Relaxed crystal structures

Fe5Sn3 (Cmcm), relaxed in r2SCAN:
{"group": "Cmcm", "cell": {"a": 12.476, "b": 7.557, "c": 5.263}, "sites": [["Fe", "4a", 0, 0, 0], ["Fe", "8e", 0.3125, 0, 0], ["Fe", "8g", 0.3465, 0.6523, 0.25], ["Sn", "4c", 0, 0.3917, 0.25], ["Sn", "8g", 0.3486, 0.3021, 0.25]]}

Fe3CoB2 (Fmm2), relaxed in r2SCAN:
{"group": "Fmm2", "cell": {"a": 4.193, "b": 7.175, "c": 7.176}, "sites": [["Co", "4a", 0, 0, 0.166], ["Fe", "4a", 0, 0, 0.8329], ["Fe", "8c", 0, 0.3338, -0.0049], ["B", "8b", 0.25, 0.25, 0.2449]]}

Fe3CoB2 (Fmm2), relaxed in PBE:
{"group": "Fmm2", "cell": {"a": 4.213, "b": 7.084, "c": 7.146}, "sites": [["Co", "4a", 0, 0, 0.166], ["Fe", "4a", 0, 0, 0.8332], ["Fe", "8c", 0, 0.3339, -0.0028], ["B", "8b", 0.25, 0.25, 0.2468]]}

Fe4CoB2P (I4/mcm), relaxed in r2SCAN:
{"group": "I4/mcm", "cell": {"a": 5.398, "c": 10.391}, "sites": [["Fe", "16l", 0.1682, 0.6682, 0.14], ["Co", "4c", 0, 0, 0], ["P", "4a", 0, 0, 0.25], ["B", "8h", 0.3794, 0.8794, 0]]}

Fe2MnAl (I4/mmm), relaxed in r2SCAN:
{"group": "I4/mmm", "cell": {"a": 3.622, "c": 7.716}, "sites": [["Fe", "4d", 0, 0.5, 0.25], ["Mn", "2a", 0, 0, 0], ["Al", "2b", 0, 0, 0.5]]}

Fe4Ni3H3 (R3), relaxed in r2SCAN:
{"group": "R3", "cell": {"a": 6.82, "c": 6.34}, "sites": [["Fe", "3a", 0, 0, 0], ["Fe", "9b", 0.4315, 0.1519, -0.0009], ["Ni", "9b", 0.5745, 0.8594, 0.0042], ["H", "9b", 0.4271, 0.1495, 0.5105]]}

Fe4Pd3H3 (R3), relaxed in r2SCAN:
{"group": "R3", "cell": {"a": 7.217, "c": 6.812}, "sites": [["Fe", "3a", 0, 0, 0], ["Fe", "9b", 0.4498, 0.1584, 0.0187], ["Pd", "9b", 0.5834, 0.8582, 0.0156], ["H", "9b", 0.4215, 0.1428, 0.5192]]}

Fe3CoAl2 (P-3m1), relaxed in r2SCAN:
{"group": "P-3m1", "cell": {"a": 4.04, "c": 5.064}, "sites": [["Co", "1a", 0, 0, 0], ["Al", "2d", "1/3", "2/3", 0.1587], ["Fe", "2d", "1/3", "2/3", 0.6495], ["Fe", "1b", 0, 0, 0.5]]}

Mn2Fe2GeP (P-6), relaxed in r2SCAN:
{"group": "P-6", "cell": {"a": 6.324, "c": 6.301}, "sites": [["Fe", "3j", 0.2495, -0.0026, 0], ["Fe", "3k", 0.2598, 0.0095, 0.5], ["Mn", "6l", 0.6123, 0.0084, 0.2534], ["P", "2g", 0, 0, 0.2512], ["Ge", "1c", "1/3", "2/3", 0], ["Ge", "1d", "1/3", "2/3", 0.5], ["Ge", "1e", "2/3", "1/3", 0], ["P", "1f", "2/3", "1/3", 0.5]]}

MnFe3Ge2 (P-62m), relaxed in r2SCAN:
{"group": "P-62m", "cell": {"a": 6.544, "c": 6.219}, "sites": [["Mn", "3f", 0.6078, 0, 0], ["Fe", "3g", 0.6126, 0, 0.5], ["Fe", "6i", 0.2712, 0, 0.2572], ["Ge", "1a", 0, 0, 0], ["Ge", "1b", 0, 0, 0.5], ["Ge", "4h", "1/3", "2/3", 0.2576]]}

MnFe3Ge2 (Amm2), relaxed in r2SCAN:
{"group": "Amm2", "cell": {"a": 6.226, "b": 11.311, "c": 6.549}, "sites": [["Fe", "2a", 0, 0, 0.612], ["Mn", "4d", 0, 0.3025, 0.6853], ["Mn", "2b", 0.5, 0, 0.5967], ["Fe", "4e", 0.5, 0.3081, 0.6916], ["Fe", "4c", 0.2589, 0, 0.2627], ["Fe", "8f", 0.2494, 0.1353, 0.8553], ["Ge", "2a", 0, 0, -0.0005], ["Ge", "2b", 0.5, 0, -0.0142], ["Ge", "8f", 0.253, 0.333, -0.0081]]}

Mn2Fe2GeP (P-6), relaxed in r2SCAN:
{"group": "P-6", "cell": {"a": 6.276, "c": 6.447}, "sites": [["Mn", "3j", 0.6059, 0.0208, 0], ["Mn", "3k", 0.611, 0.0127, 0.5], ["Fe", "6l", 0.266, 0.0092, 0.2633], ["Ge", "1a", 0, 0, 0], ["P", "1b", 0, 0, 0.5], ["Ge", "2h", "1/3", "2/3", 0.2481], ["P", "2i", "2/3", "1/3", 0.2531]]}

Fe3CoB2 (Cmcm), relaxed in r2SCAN:
{"group": "Cmcm", "cell": {"a": 7.143, "b": 7.179, "c": 4.202}, "sites": [["Co", "4c", 0, 0.9185, 0.25], ["Fe", "4c", 0, 0.5851, 0.25], ["Fe", "8g", 0.334, 0.7524, 0.25], ["B", "8e", 0.2436, 0, 0]]}

Fe3CoB2 (Cmmm), relaxed in r2SCAN:
{"group": "Cmmm", "cell": {"a": 7.187, "b": 7.162, "c": 4.192}, "sites": [["Co", "4g", 0.1684, 0, 0], ["Fe", "4i", 0, 0.3332, 0], ["Fe", "4h", 0.3348, 0, 0.5], ["Fe", "4j", 0, 0.1655, 0.5], ["B", "8m", 0.25, 0.25, 0.2492]]}

Fe3RhB2 (Fmm2), relaxed in r2SCAN:
{"group": "Fmm2", "cell": {"a": 4.341, "b": 7.299, "c": 7.424}, "sites": [["Rh", "4a", 0, 0, 0.166], ["Fe", "4a", 0, 0, 0.8343], ["Fe", "8c", 0, 0.3318, -0.0028], ["B", "8b", 0.25, 0.25, 0.2499]]}

Fe3CoB2 (Pma2), relaxed in r2SCAN:
{"group": "Pma2", "cell": {"a": 4.186, "b": 5.077, "c": 5.081}, "sites": [["Co", "2c", 0.25, 0.1698, 0.666], ["Fe", "2c", 0.25, 0.8376, 0.3327], ["Fe", "2c", 0.25, 0.3347, 0.1632], ["Fe", "2c", 0.25, 0.6663, 0.8305], ["B", "2a", 0, 0, -0.0052], ["B", "2b", 0, 0.5, 0.4986]]}
